Relaxed structures from a DFT study of interstitial H in a stack of monoclinic HfO2(010) between TiN(001) electrodes with 7.5 more O per nm²

They can include metastable forms and reference structures, such as a clean host or a free molecule. Learned potentials proposed many of the starting structures, and made any amorphous part.

A periodic cell (HHf56N60O128Ti60), relaxed in r2SCAN:
305
Lattice="10.59 0 0 3.6134 10.0883 0 0.1705 -0.6816 30.7804" pbc="T T T"
Ti 1.556 4.245 0.032
Ti 3.859 5.979 0.037
Ti 12.722 8.489 0.048
Ti 3.262 1.722 0.168
N 10.063 4.845 0.221
N 5.926 5.497 0.243
N 8.265 7.234 0.158
N 9.559 0.373 0.344
N 1.197 2.168 0.324
N 7.535 3.101 0.343
N 3.562 3.859 0.305
N 12.406 6.377 0.267
N 4.235 7.979 0.348
N 10.682 8.891 0.262
N 5.275 1.43 0.356
N 6.552 9.701 0.351
Ti 9.994 4.723 2.138
Ti 8.29 7.227 2.105
Ti 7.662 3.02 2.244
Ti 9.425 0.499 2.294
N 7.362 0.916 2.258
Ti 5.312 1.336 2.338
Ti 1.144 2.182 2.322
N 12.064 4.282 2.282
N 7.988 5.148 2.305
Ti 5.948 5.546 2.285
N 3.871 5.952 2.318
Ti 12.379 6.377 2.323
N 12.713 8.472 2.33
Ti 10.628 8.908 2.26
Ti 6.565 9.686 2.333
N 0.895 0.052 2.373
N 3.234 1.749 2.354
N 9.707 2.616 2.398
N 5.604 3.451 2.391
Ti 3.581 3.863 2.372
N 10.321 6.804 2.388
N 6.265 7.614 2.391
Ti 4.213 8.043 2.375
N 8.607 9.302 2.368
Ti 12.043 4.293 4.443
Ti 0.867 0.075 4.495
N 9.403 0.495 4.463
Ti 7.35 0.913 4.473
N 5.297 1.331 4.481
Ti 3.242 1.75 4.463
N 1.172 2.182 4.467
Ti 9.699 2.63 4.468
N 7.664 3.028 4.485
Ti 5.628 3.446 4.491
N 3.542 3.859 4.47
N 10.022 4.704 4.466
Ti 8 5.116 4.488
N 5.941 5.531 4.473
Ti 3.868 5.958 4.489
N 12.38 6.383 4.475
Ti 10.318 6.797 4.463
N 8.298 7.209 4.497
Ti 6.279 7.621 4.516
N 4.184 8.056 4.476
Ti 12.683 8.472 4.454
N 10.653 8.886 4.461
Ti 8.622 9.282 4.484
N 6.553 9.734 4.487
N 0.876 0.083 6.602
Ti 9.38 0.485 6.608
Ti 5.283 1.324 6.638
N 3.212 1.774 6.596
Ti 1.153 2.227 6.623
N 9.703 2.61 6.596
N 5.604 3.442 6.618
Ti 3.523 3.862 6.572
N 12.058 4.299 6.591
N 8.001 5.11 6.579
Ti 5.947 5.534 6.629
N 3.863 5.963 6.645
Ti 12.372 6.381 6.648
Ti 4.148 8.059 6.569
N 12.71 8.469 6.56
N 8.609 9.299 6.557
Ti 6.588 9.736 6.625
N 7.337 0.906 6.681
Ti 7.681 3.01 6.659
N 10.333 6.766 6.657
N 6.255 7.634 6.672
Ti 10.654 8.893 6.701
Ti 10.029 4.686 6.845
Ti 8.328 7.191 6.796
N 9.426 0.396 8.591
N 5.171 1.429 8.598
N 1.126 2.245 8.621
N 3.514 3.911 8.601
N 4.169 8.066 8.65
N 10.745 8.813 8.619
N 6.532 9.748 8.621
Ti 0.835 0.092 8.75
N 7.632 3.027 8.679
N 5.924 5.536 8.681
N 12.407 6.423 8.7
N 8.262 7.104 8.736
N 10.087 4.643 8.798
Ti 3.886 5.971 8.839
Ti 5.581 3.423 8.899
Ti 6.192 7.675 8.899
Ti 7.363 0.845 9.019
Ti 3.116 1.894 9.166
Ti 12.19 4.209 9.308
Ti 10.343 6.888 9.291
Ti 12.764 8.422 9.274
Ti 9.549 2.586 9.401
Ti 7.954 5.115 9.558
Ti 8.314 9.763 9.661
O 6.334 0.332 10.495
O 1.026 0.4 10.527
O 8.477 1.287 10.551
O 2.547 2.98 10.659
O 5.437 3.308 10.681
O 3.721 0.823 10.754
O 3.876 5.882 10.821
O 11.313 7.796 10.807
O 6.035 7.931 10.815
O 8.625 3.764 10.923
O 9.31 6.189 10.867
O 11.913 5.176 10.953
O 13.625 8.435 11.018
H 11.242 1.92 11.066
O 6.886 5.522 11.066
O 8.524 8.6 11.133
O 10.586 2.651 11.153
Hf 4.834 9.123 11.938
Hf 10.25 4.708 11.984
Hf 5.152 4.813 11.983
Hf 10.272 9.159 12.05
Hf 12.883 6.771 12.07
Hf 7.607 7.052 12.199
Hf 3.115 1.967 12.358
Hf 8.451 2.102 12.36
O 1.588 0.787 13.025
O 6.918 0.847 13.02
O 4.523 3.278 13.288
O 11.387 5.882 13.257
O 6.136 5.961 13.333
O 3.51 5.676 13.417
O 8.787 5.726 13.439
O 3.716 8.211 13.433
O 6.39 8.428 13.397
O 11.702 8.352 13.391
O 1.928 3.226 13.514
O 7.19 3.305 13.47
O 9.807 3.336 13.501
O 9.065 8.265 13.498
O 4.226 0.797 13.646
O 9.514 0.812 13.572
Hf 11.115 1.939 14.413
Hf 5.813 1.955 14.391
Hf 10.294 6.971 14.544
Hf 4.968 7.015 14.556
Hf 12.941 9.258 14.847
Hf 3.131 4.194 14.89
Hf 8.416 4.211 14.916
Hf 7.651 9.272 14.891
O 0.45 0.224 15.555
O 5.757 0.246 15.573
O 4.767 5.313 15.671
O 10.057 5.313 15.695
O 4.363 2.827 15.948
O 1.708 2.833 15.995
O 7.005 2.847 15.97
O 9.656 2.825 16.009
O 3.533 7.888 16.033
O 6.198 7.91 15.965
O 8.839 7.885 16.048
O 11.502 7.903 15.955
O 3.086 0.261 16.342
O 8.386 0.257 16.316
O 2.147 5.335 16.253
O 7.44 5.351 16.286
Hf 5.788 4.229 17.045
Hf 10.272 9.283 17.048
Hf 11.079 4.212 17.055
Hf 4.967 9.289 17.059
Hf 3.101 1.971 17.474
Hf 8.397 1.959 17.479
Hf 7.563 7.015 17.502
Hf 12.854 7.003 17.491
O 1.377 0.914 18.161
O 6.675 0.906 18.165
O 5.857 5.94 18.203
O 11.159 5.935 18.2
O 4.523 3.347 18.505
O 9.818 3.347 18.532
O 3.702 8.396 18.545
O 9 8.403 18.549
O 1.88 3.358 18.608
O 7.174 3.356 18.6
O 6.348 8.404 18.596
O 11.649 8.395 18.595
O 3.209 5.934 18.929
O 8.504 5.938 18.936
O 4.017 0.909 18.962
O 9.316 0.897 18.958
Hf 5.743 1.964 19.636
Hf 11.036 1.961 19.643
Hf 4.917 7.01 19.64
Hf 10.213 7.009 19.641
Hf 3.147 4.226 20.077
Hf 8.44 4.223 20.078
Hf 7.621 9.273 20.076
Hf 12.914 9.267 20.082
O 0.436 0.234 20.754
O 5.729 0.245 20.76
O 4.852 5.302 20.79
O 10.147 5.298 20.789
O 1.715 2.833 21.123
O 7.006 2.838 21.122
O 6.186 7.875 21.111
O 11.481 7.874 21.119
O 4.363 2.837 21.17
O 9.655 2.828 21.169
O 3.542 7.887 21.218
O 8.837 7.889 21.198
O 2.205 5.293 21.521
O 7.492 5.298 21.521
O 3.074 0.233 21.553
O 8.368 0.234 21.553
Hf 5.796 4.23 22.225
Hf 11.087 4.217 22.217
Hf 4.969 9.264 22.246
Hf 10.261 9.269 22.244
Hf 8.383 1.947 22.667
Hf 3.093 1.95 22.656
Hf 7.571 7.022 22.662
Hf 12.866 7.006 22.675
O 1.365 0.89 23.367
O 6.657 0.889 23.388
O 11.211 5.884 23.441
O 5.911 5.899 23.463
O 9.808 3.35 23.666
O 4.518 3.353 23.681
O 6.363 8.403 23.726
O 9.007 8.401 23.733
O 1.857 3.323 23.759
O 7.144 3.324 23.76
O 3.713 8.4 23.776
O 11.653 8.386 23.755
O 8.599 5.923 24.018
O 4.011 0.917 24.144
O 9.29 0.892 24.141
O 3.288 5.928 24.056
Hf 10.999 1.959 24.824
Hf 4.941 7.029 24.842
Hf 10.238 7.003 24.814
Hf 5.705 1.969 24.851
Hf 3.08 4.228 25.169
Hf 8.353 4.264 25.166
Hf 7.57 9.297 25.297
Hf 12.884 9.268 25.316
O 10.868 0.33 26.043
O 5.593 0.315 26.104
O 9.556 2.949 26.221
O 6.172 7.996 26.21
O 1.64 2.799 26.333
O 6.911 2.879 26.328
O 4.318 3.006 26.278
O 4.517 5.55 26.289
O 9.839 5.493 26.26
O 8.853 7.939 26.298
O 11.525 7.876 26.253
O 7.211 5.344 26.4
O 12.483 5.252 26.401
O 3.572 7.972 26.456
O 8.175 0.282 26.696
O 2.913 0.377 26.663
Hf 10.278 9.115 27.337
Hf 5.023 9.281 27.354
Hf 10.99 4.158 27.52
Hf 5.715 4.405 27.584
Hf 8.315 2.077 27.674
Hf 2.805 6.474 27.728
Hf 8.294 6.513 27.739
Hf 3.173 2.119 27.792
O 10.029 2.626 28.614
O 11.655 5.703 28.645
O 4.918 2.82 28.722
O 6.592 5.917 28.711
O 9.94 7.49 28.745
O 0.599 0.28 28.937
O 1.921 3.293 28.912
O 7.253 3.407 28.909
O 9.231 5.047 28.851
O 4.028 5.359 28.899
O 7.655 8.134 28.899
O 12.972 7.928 29.048
O 5.227 8.161 29.044
O 6.296 -0.161 29.116
O 3.274 0.752 29.196
O 8.501 0.808 29.246
Ti 10.23 1.379 30.024
Ti 10.562 6.121 30.137
Ti 8.863 8.607 30.213
Ti 6.403 7.057 30.253
Ti 8.176 4.35 30.42
Ti 5.737 2.838 30.478
Ti 4.788 9.259 30.559
Ti 7.442 0.309 30.705

A periodic cell (HHf56N60O128Ti60), relaxed in r2SCAN:
305
Lattice="10.59 0 0 3.6134 10.0883 0 0.1705 -0.6816 30.7804" pbc="T T T"
Ti 1.582 4.224 0.033
Ti 3.895 5.961 0.049
Ti 12.763 8.472 0.042
Ti 3.293 1.711 0.167
N 10.1 4.81 0.216
N 5.96 5.467 0.244
N 8.299 7.224 0.159
N 9.586 0.367 0.342
N 1.229 2.154 0.327
N 7.586 3.077 0.336
N 3.596 3.84 0.301
N 12.441 6.366 0.263
N 4.268 7.968 0.339
N 10.715 8.877 0.257
N 5.312 1.417 0.356
N 6.584 9.696 0.35
Ti 10.03 4.707 2.138
Ti 8.328 7.213 2.1
Ti 7.705 2.997 2.24
Ti 9.463 0.486 2.29
N 7.402 0.899 2.262
Ti 5.35 1.322 2.332
Ti 1.184 2.166 2.336
N 12.104 4.266 2.279
N 8.027 5.129 2.293
Ti 5.989 5.524 2.28
N 3.909 5.934 2.304
Ti 12.412 6.357 2.309
N 12.751 8.456 2.324
Ti 10.669 8.892 2.259
Ti 6.605 9.671 2.326
N 0.933 0.036 2.372
N 3.275 1.732 2.353
N 9.746 2.595 2.395
N 5.645 3.431 2.391
Ti 3.622 3.846 2.365
N 10.36 6.786 2.373
N 6.304 7.6 2.381
Ti 4.251 8.029 2.366
N 8.646 9.289 2.362
Ti 12.081 4.279 4.436
Ti 12.723 8.447 4.45
Ti 0.905 0.051 4.496
N 9.447 0.472 4.468
Ti 7.399 0.897 4.481
N 5.344 1.316 4.484
Ti 3.291 1.736 4.463
N 1.215 2.16 4.479
Ti 9.738 2.613 4.47
N 7.705 3.011 4.486
Ti 5.676 3.424 4.491
N 3.585 3.839 4.466
N 10.063 4.686 4.462
Ti 8.04 5.093 4.483
N 5.981 5.514 4.463
Ti 3.906 5.938 4.468
N 12.421 6.364 4.464
Ti 10.361 6.779 4.456
N 8.339 7.194 4.491
Ti 6.319 7.604 4.506
N 4.225 8.035 4.462
N 10.694 8.87 4.453
Ti 8.665 9.279 4.48
N 6.596 9.719 4.483
Ti 4.192 8.006 6.537
N 12.753 8.425 6.528
N 8.656 9.287 6.545
N 0.927 0.046 6.606
Ti 9.438 0.463 6.632
Ti 5.322 1.317 6.649
N 3.263 1.756 6.586
Ti 1.197 2.21 6.58
N 9.757 2.586 6.593
N 5.649 3.432 6.61
Ti 3.558 3.858 6.574
N 12.096 4.274 6.568
N 8.04 5.102 6.558
Ti 5.991 5.519 6.6
N 3.905 5.939 6.628
N 10.376 6.755 6.629
Ti 6.634 9.714 6.632
N 7.391 0.894 6.702
Ti 7.745 2.99 6.67
Ti 12.41 6.342 6.654
Ti 8.365 7.185 6.744
N 6.299 7.611 6.655
Ti 10.7 8.873 6.682
Ti 10.067 4.682 6.813
N 9.457 0.227 8.579
N 5.201 1.446 8.604
N 1.272 2.252 8.645
N 3.561 3.935 8.601
N 4.21 8.019 8.64
N 10.781 8.798 8.602
N 6.601 9.694 8.614
Ti 0.878 -0.108 8.718
N 7.666 3.072 8.682
N 5.982 5.531 8.681
N 12.439 6.366 8.704
N 8.294 7.103 8.728
N 10.074 4.745 8.787
Ti 5.671 3.447 8.896
Ti 3.941 5.952 8.883
Ti 6.279 7.641 8.905
Ti 7.493 0.784 8.997
Ti 3.247 1.999 9.181
Ti 10.318 6.88 9.297
Ti 12.755 8.367 9.273
Ti 12.168 4.275 9.477
Ti 7.928 5.196 9.549
H 1.016 1.883 9.578
Ti 9.517 2.824 9.562
Ti 8.34 9.818 9.668
O 6.453 0.342 10.481
O 1.059 0.374 10.462
O 8.66 1.351 10.573
O 2.732 3.09 10.693
O 5.562 3.319 10.677
O 3.761 0.87 10.761
O 10.867 3.167 10.808
O 3.931 5.894 10.817
O 11.31 7.829 10.804
O 6.051 7.955 10.813
O 9.307 6.219 10.89
O 8.578 3.788 11.003
O 11.97 5.34 11.034
O 13.63 8.43 11.014
O 6.876 5.563 11.079
O 8.525 8.632 11.126
Hf 4.802 9.136 11.909
Hf 5.154 4.788 11.989
Hf 10.259 4.759 12.007
Hf 10.253 9.158 12.047
Hf 12.867 6.847 12.155
Hf 7.571 7.087 12.213
Hf 3.008 1.967 12.368
Hf 8.312 2.103 12.39
O 1.476 0.793 13.014
O 6.806 0.858 13.03
O 4.443 3.272 13.28
O 11.371 5.896 13.337
O 6.1 5.977 13.333
O 9.743 3.297 13.419
O 3.481 5.689 13.433
O 3.678 8.231 13.441
O 6.345 8.445 13.399
O 11.669 8.363 13.397
O 1.847 3.238 13.52
O 7.085 3.339 13.489
O 8.743 5.742 13.47
O 9.024 8.283 13.507
O 9.397 0.828 13.609
O 4.12 0.818 13.683
Hf 11.035 1.943 14.416
Hf 5.717 1.969 14.417
Hf 4.925 7.018 14.556
Hf 10.233 6.979 14.571
Hf 3.072 4.206 14.886
Hf 8.36 4.226 14.915
Hf 7.597 9.276 14.901
Hf 12.893 9.267 14.869
O 0.398 0.228 15.561
O 5.699 0.253 15.586
O 4.72 5.314 15.673
O 9.999 5.312 15.711
O 1.651 2.832 15.997
O 4.302 2.835 15.951
O 6.949 2.848 15.98
O 9.599 2.83 15.986
O 3.489 7.888 16.042
O 6.153 7.912 15.969
O 11.456 7.912 15.965
O 8.792 7.888 16.062
O 8.337 0.26 16.334
O 12.689 5.338 16.261
O 7.391 5.352 16.285
O 3.035 0.259 16.357
Hf 5.737 4.234 17.051
Hf 11.034 4.213 17.059
Hf 4.921 9.288 17.065
Hf 10.223 9.29 17.06
Hf 3.048 1.972 17.48
Hf 8.347 1.967 17.482
Hf 7.518 7.017 17.511
Hf 12.81 7.005 17.5
O 1.328 0.915 18.166
O 6.63 0.912 18.173
O 5.814 5.942 18.208
O 11.116 5.936 18.205
O 4.476 3.348 18.507
O 9.771 3.346 18.524
O 1.832 3.36 18.613
O 7.127 3.362 18.607
O 3.658 8.397 18.552
O 6.304 8.405 18.601
O 8.956 8.405 18.558
O 11.603 8.397 18.601
O 3.168 5.934 18.934
O 8.462 5.938 18.938
O 3.971 0.911 18.968
O 9.269 0.901 18.963
Hf 5.698 1.967 19.644
Hf 10.99 1.962 19.648
Hf 4.874 7.011 19.648
Hf 10.172 7.01 19.647
Hf 3.106 4.225 20.081
Hf 8.398 4.224 20.082
Hf 7.581 9.274 20.08
Hf 12.872 9.269 20.085
O 0.396 0.236 20.758
O 5.688 0.247 20.765
O 4.813 5.302 20.794
O 10.109 5.297 20.79
O 1.676 2.831 21.125
O 6.967 2.839 21.127
O 6.149 7.875 21.114
O 11.444 7.873 21.121
O 4.323 2.838 21.174
O 9.615 2.83 21.169
O 3.504 7.888 21.22
O 8.799 7.889 21.202
O 7.455 5.299 21.522
O 12.757 5.293 21.522
O 3.036 0.233 21.557
O 8.328 0.236 21.555
Hf 5.761 4.23 22.229
Hf 11.052 4.217 22.219
Hf 4.933 9.264 22.248
Hf 10.225 9.27 22.247
Hf 3.061 1.947 22.662
Hf 8.349 1.946 22.671
Hf 7.538 7.021 22.668
Hf 12.833 7.003 22.678
O 1.335 0.887 23.372
O 6.626 0.887 23.394
O 11.179 5.881 23.443
O 5.88 5.898 23.467
O 4.49 3.35 23.684
O 9.778 3.347 23.668
O 6.33 8.403 23.727
O 8.974 8.4 23.738
O 11.62 8.386 23.75
O 1.828 3.323 23.759
O 7.114 3.325 23.764
O 3.68 8.4 23.777
O 8.567 5.921 24.021
O 3.98 0.916 24.15
O 9.261 0.891 24.14
O 3.259 5.925 24.057
Hf 10.971 1.96 24.827
Hf 4.911 7.031 24.844
Hf 10.208 7.002 24.814
Hf 5.679 1.969 24.86
Hf 3.056 4.221 25.169
Hf 8.329 4.258 25.17
Hf 7.54 9.293 25.302
Hf 12.855 9.264 25.312
O 10.832 0.331 26.047
O 5.558 0.315 26.112
O 9.541 2.948 26.223
O 11.494 7.88 26.242
O 6.14 7.997 26.209
O 1.626 2.796 26.331
O 6.9 2.873 26.331
O 4.302 3.006 26.28
O 4.5 5.547 26.293
O 9.824 5.489 26.264
O 8.825 7.932 26.301
O 7.199 5.343 26.41
O 12.468 5.252 26.401
O 3.545 7.966 26.452
O 8.145 0.28 26.688
O 2.881 0.372 26.668
Hf 10.254 9.112 27.331
Hf 4.987 9.28 27.354
Hf 10.984 4.155 27.523
Hf 5.706 4.409 27.596
Hf 8.312 2.066 27.675
Hf 2.818 6.451 27.73
Hf 8.301 6.5 27.747
Hf 3.172 2.107 27.794
O 10.031 2.617 28.609
O 4.932 2.803 28.712
O 11.668 5.693 28.651
O 6.6 5.915 28.72
O 9.955 7.481 28.745
O 0.62 0.299 28.946
O 1.928 3.282 28.912
O 7.258 3.396 28.917
O 9.244 5.035 28.857
O 4.048 5.339 28.896
O 7.677 8.126 28.908
O 13.009 7.916 29.045
O 5.25 8.176 29.044
O 6.321 -0.169 29.119
O 3.312 0.744 29.198
O 8.531 0.784 29.234
Ti 10.237 1.399 30.042
Ti 10.582 6.12 30.141
Ti 8.889 8.597 30.224
Ti 6.423 7.071 30.252
Ti 8.201 4.33 30.429
Ti 5.769 2.815 30.463
Ti 4.809 9.279 30.558
Ti 7.482 0.284 30.695

A periodic cell (HHf56N60O128Ti60), relaxed in r2SCAN:
305
Lattice="10.59 0 0 3.6134 10.0883 0 0.1705 -0.6816 30.7804" pbc="T T T"
Ti 1.546 4.255 0.034
Ti 3.852 5.986 0.039
Ti 12.71 8.498 0.046
Ti 3.257 1.733 0.17
N 10.056 4.856 0.221
N 5.919 5.512 0.242
N 8.257 7.242 0.158
N 9.556 0.38 0.345
N 1.189 2.178 0.324
N 7.527 3.114 0.345
N 3.554 3.869 0.306
N 12.396 6.389 0.266
N 10.676 8.902 0.264
N 5.269 1.446 0.355
N 4.228 7.987 0.351
N 6.547 9.708 0.353
Ti 9.985 4.738 2.14
Ti 8.282 7.24 2.103
Ti 7.655 3.033 2.247
Ti 9.422 0.511 2.289
N 7.356 0.931 2.256
Ti 5.303 1.352 2.339
Ti 1.14 2.194 2.322
N 12.057 4.295 2.279
N 7.979 5.163 2.309
Ti 5.938 5.559 2.288
N 3.861 5.965 2.319
Ti 12.373 6.387 2.32
N 12.706 8.485 2.332
Ti 10.618 8.921 2.267
Ti 6.557 9.699 2.337
N 0.887 0.063 2.376
N 3.227 1.762 2.351
N 9.7 2.628 2.4
N 5.596 3.467 2.393
Ti 3.573 3.875 2.37
N 10.31 6.818 2.39
N 6.257 7.625 2.394
Ti 4.202 8.058 2.373
N 8.601 9.314 2.368
Ti 12.036 4.309 4.441
Ti 0.861 0.084 4.508
N 9.394 0.511 4.459
Ti 7.345 0.931 4.47
N 5.293 1.345 4.475
Ti 3.239 1.766 4.461
N 1.168 2.197 4.462
Ti 9.692 2.653 4.465
N 7.657 3.047 4.488
Ti 5.62 3.465 4.493
N 3.535 3.873 4.476
N 10.014 4.72 4.46
Ti 7.992 5.131 4.49
N 5.93 5.546 4.479
Ti 3.854 5.973 4.492
N 12.37 6.399 4.479
Ti 10.315 6.807 4.463
N 8.289 7.224 4.502
Ti 6.269 7.629 4.515
N 4.173 8.065 4.476
Ti 12.672 8.481 4.456
N 10.645 8.903 4.464
Ti 8.612 9.294 4.484
N 6.548 9.745 4.483
N 0.871 0.092 6.594
Ti 9.36 0.51 6.604
Ti 5.281 1.353 6.62
N 3.224 1.778 6.583
Ti 1.16 2.247 6.606
N 9.705 2.626 6.6
N 5.596 3.459 6.623
Ti 3.508 3.882 6.603
N 12.048 4.315 6.569
N 7.992 5.135 6.59
Ti 5.932 5.547 6.644
Ti 4.132 8.064 6.575
N 12.692 8.496 6.555
N 8.6 9.321 6.571
Ti 6.599 9.738 6.597
N 7.335 0.931 6.669
Ti 7.679 3.028 6.663
N 3.847 5.975 6.655
Ti 12.355 6.401 6.684
N 10.317 6.792 6.67
N 6.24 7.646 6.664
Ti 10.639 8.921 6.681
Ti 8.316 7.205 6.794
Ti 10.028 4.701 6.864
Ti 0.837 0.103 8.631
N 9.423 0.413 8.583
N 5.212 1.411 8.598
N 1.201 2.162 8.59
N 3.502 3.92 8.618
N 10.637 8.884 8.645
N 6.54 9.742 8.632
N 7.627 3.048 8.69
N 5.906 5.545 8.683
N 12.388 6.539 8.685
N 8.24 7.231 8.749
N 4.157 8.088 8.658
N 10.049 4.653 8.786
Ti 5.572 3.44 8.905
Ti 3.863 5.975 8.857
Ti 6.19 7.718 8.917
Ti 7.352 0.872 9.049
Ti 3.23 1.753 9.177
Ti 10.356 6.921 9.281
Ti 12.762 8.462 9.301
Ti 9.555 2.628 9.409
Ti 1.578 3.979 9.474
Ti 8.469 9.603 9.524
Ti 7.955 5.096 9.581
O 6.347 0.367 10.541
O 0.927 0.47 10.572
O 8.556 1.295 10.588
O 3.762 0.738 10.736
O 2.692 2.931 10.673
O 5.495 3.313 10.685
H 0.724 1.415 10.809
O 10.82 2.96 10.821
O 3.9 5.892 10.831
O 9.316 6.172 10.837
O 11.312 7.821 10.809
O 6.024 7.959 10.825
O 8.582 3.741 10.956
O 11.962 5.234 10.951
O 13.636 8.435 11.03
O 6.883 5.546 11.065
O 8.551 8.574 11.13
Hf 10.268 4.694 11.93
Hf 5.151 4.797 11.991
Hf 4.821 9.101 11.97
Hf 12.879 6.761 12.076
Hf 10.261 9.156 12.063
Hf 7.609 7.056 12.209
Hf 3.15 1.886 12.348
Hf 8.372 2.087 12.396
O 1.579 0.757 13.013
O 6.893 0.83 13.078
O 4.519 3.244 13.283
O 6.132 5.949 13.334
O 11.386 5.852 13.262
O 9.808 3.283 13.416
O 3.508 5.656 13.42
O 8.78 5.718 13.443
O 3.723 8.194 13.446
O 11.7 8.331 13.394
O 6.384 8.412 13.411
O 1.941 3.175 13.502
O 7.154 3.31 13.5
O 9.061 8.253 13.512
O 9.497 0.79 13.563
O 4.227 0.76 13.677
Hf 5.787 1.946 14.435
Hf 11.109 1.922 14.397
Hf 10.299 6.949 14.536
Hf 4.966 6.987 14.569
Hf 3.119 4.166 14.875
Hf 8.418 4.211 14.911
Hf 7.651 9.24 14.915
Hf 12.934 9.244 14.852
O 0.447 0.207 15.547
O 5.74 0.231 15.61
O 4.764 5.284 15.671
O 10.061 5.291 15.687
O 1.699 2.813 15.989
O 4.353 2.806 15.951
O 7.001 2.83 15.989
O 9.651 2.81 15.979
O 3.529 7.871 16.037
O 6.194 7.887 15.975
O 11.5 7.887 15.956
O 8.841 7.858 16.06
O 2.146 5.314 16.249
O 8.383 0.242 16.318
O 7.442 5.331 16.285
O 3.075 0.24 16.35
Hf 5.784 4.214 17.054
Hf 11.079 4.193 17.05
Hf 4.959 9.274 17.059
Hf 10.273 9.261 17.06
Hf 8.394 1.947 17.476
Hf 3.093 1.952 17.478
Hf 7.562 6.998 17.51
Hf 12.851 6.982 17.49
O 1.37 0.899 18.162
O 6.683 0.888 18.177
O 5.856 5.924 18.207
O 11.154 5.917 18.196
O 4.519 3.331 18.506
O 9.813 3.329 18.519
O 3.698 8.38 18.547
O 1.875 3.342 18.607
O 7.171 3.342 18.606
O 6.345 8.388 18.6
O 8.997 8.387 18.557
O 11.648 8.374 18.599
O 3.207 5.917 18.928
O 8.503 5.92 18.938
O 4.016 0.892 18.962
O 9.315 0.882 18.957
Hf 5.741 1.948 19.639
Hf 11.03 1.947 19.644
Hf 4.913 6.998 19.644
Hf 10.213 6.992 19.644
Hf 3.143 4.212 20.079
Hf 8.435 4.208 20.082
Hf 7.617 9.258 20.08
Hf 12.911 9.254 20.083
O 0.433 0.222 20.755
O 5.723 0.232 20.765
O 4.848 5.289 20.791
O 10.146 5.282 20.788
O 1.711 2.822 21.123
O 7.002 2.826 21.126
O 6.183 7.864 21.113
O 11.478 7.862 21.121
O 4.359 2.825 21.171
O 9.651 2.814 21.167
O 3.539 7.875 21.219
O 8.835 7.874 21.2
O 2.202 5.282 21.521
O 7.489 5.286 21.521
O 3.07 0.222 21.555
O 8.365 0.223 21.554
Hf 5.792 4.219 22.227
Hf 11.085 4.206 22.219
Hf 4.966 9.254 22.248
Hf 10.258 9.258 22.247
Hf 3.089 1.94 22.657
Hf 8.379 1.936 22.669
Hf 7.568 7.011 22.664
Hf 12.862 6.996 22.676
O 1.361 0.881 23.369
O 6.654 0.879 23.39
O 11.208 5.874 23.442
O 5.909 5.89 23.465
O 4.514 3.345 23.681
O 9.803 3.34 23.665
O 6.361 8.394 23.728
O 9.004 8.392 23.735
O 1.854 3.313 23.759
O 7.141 3.314 23.762
O 3.709 8.392 23.777
O 11.65 8.377 23.757
O 8.597 5.915 24.018
O 4.008 0.908 24.144
O 9.287 0.884 24.143
O 3.286 5.919 24.055
Hf 10.994 1.952 24.825
Hf 4.939 7.022 24.844
Hf 10.236 6.996 24.816
Hf 5.701 1.963 24.853
Hf 3.075 4.221 25.17
Hf 8.348 4.257 25.167
Hf 7.567 9.291 25.299
Hf 12.881 9.261 25.319
O 10.865 0.324 26.044
O 5.591 0.309 26.105
O 9.551 2.942 26.221
O 6.17 7.989 26.212
O 1.635 2.794 26.334
O 6.906 2.875 26.33
O 4.313 2.999 26.278
O 4.513 5.543 26.287
O 9.835 5.487 26.26
O 8.851 7.934 26.297
O 11.522 7.87 26.256
O 12.479 5.248 26.401
O 7.208 5.34 26.4
O 3.57 7.967 26.456
O 8.174 0.277 26.7
O 2.911 0.372 26.664
Hf 10.275 9.112 27.34
Hf 5.021 9.276 27.354
Hf 10.986 4.156 27.521
Hf 5.709 4.405 27.586
Hf 8.308 2.076 27.676
Hf 2.796 6.474 27.729
Hf 8.288 6.513 27.739
Hf 3.166 2.118 27.794
O 10.021 2.628 28.616
O 11.647 5.704 28.644
O 4.909 2.823 28.723
O 6.586 5.919 28.709
O 9.934 7.492 28.746
O 0.595 0.281 28.936
O 1.915 3.295 28.911
O 7.245 3.41 28.909
O 9.223 5.049 28.852
O 4.022 5.365 28.901
O 7.649 8.136 28.898
O 12.963 7.932 29.047
O 5.223 8.161 29.047
O 6.286 -0.158 29.116
O 3.265 0.754 29.199
O 8.492 0.814 29.252
Ti 10.228 1.379 30.02
Ti 10.556 6.124 30.138
Ti 8.854 8.611 30.211
Ti 6.398 7.055 30.255
Ti 8.168 4.356 30.42
Ti 5.729 2.847 30.479
Ti 4.787 9.26 30.56
Ti 7.43 0.32 30.71
